Relaxed point defects in Hf4AuC2N (R-3m)

Each is one defect in a periodic cell, named by the atoms that it adds and removes. Nearby atoms may have rearranged, and its site needn't be the most stable one. Unless it was free, the lattice is the bulk crystal's, which may come from another functional.

One interstitial Ni atom (Au8C16Hf32N8Ni), relaxed in PBEsol with the lattice free:
65
Lattice="0 -2.024 12.3547 6.4858 7.6434 -12.4239 0 15.2868 -24.8479" pbc="T T T"
Hf 4.863 20.018 -32.394
Hf 6.481 20.992 -29.768
Hf 6.445 19.153 -27.227
Au 4.623 18.079 -24.887
Au 6.48 20.887 -24.922
Hf 1.647 14.19 -22.611
Hf 4.843 14.19 -22.611
Hf 3.245 17.023 -22.572
Hf 6.445 17.009 -22.555
C 0.001 13.293 -21.309
C 3.245 13.286 -21.303
C 1.637 16.088 -21.335
C 4.853 16.088 -21.335
Hf 1.622 12.371 -19.978
Hf 4.869 12.371 -19.978
Hf 3.245 15.165 -20.016
Hf 6.481 15.171 -20.013
N 1.623 14.257 -18.678
N 4.867 14.257 -18.678
N 3.245 17.07 -18.712
Hf 4.862 16.145 -17.386
Hf 3.245 13.339 -17.343
C 1.612 12.42 -16.004
C 4.878 12.42 -16.004
C 3.245 15.219 -16.046
Hf 3.245 11.508 -14.769
Hf 1.616 14.306 -14.779
Hf 4.874 14.306 -14.779
Au 0.859 10.432 -12.473
Au 5.631 10.432 -12.473
Au 3.245 13.252 -12.527
Au 3.245 7.654 -12.417
Ni 3.245 10.492 -12.43
Hf 1.616 6.571 -10.154
Hf 4.874 6.571 -10.154
Hf 3.245 9.366 -10.16
C 0.003 5.65 -8.885
C 3.245 5.658 -8.885
C 1.611 8.456 -8.927
C 4.879 8.456 -8.927
Hf 3.245 7.537 -7.588
Hf 1.627 4.731 -7.546
N 1.623 6.619 -6.254
N 4.867 6.619 -6.254
N 0.001 9.426 -6.289
N 3.245 9.426 -6.288
Hf 1.622 8.505 -4.954
Hf 4.869 8.505 -4.954
Hf 0.009 5.705 -4.921
Hf 3.245 5.71 -4.917
C 1.637 4.788 -3.597
C 4.853 4.788 -3.597
C 0.001 7.582 -3.625
C 3.245 7.591 -3.626
Hf 0.045 3.866 -2.379
Hf 3.245 3.855 -2.354
Hf 1.645 6.684 -2.326
Hf 4.845 6.684 -2.326
Au 0.01 5.6 -0.074
Au 1.868 2.792 -0.039
Hf 0.045 1.722 2.293
Hf 0.01 -0.116 4.835
N 0.004 1.782 6.135
Hf 1.628 0.858 7.462
C 0.003 -0.061 8.799
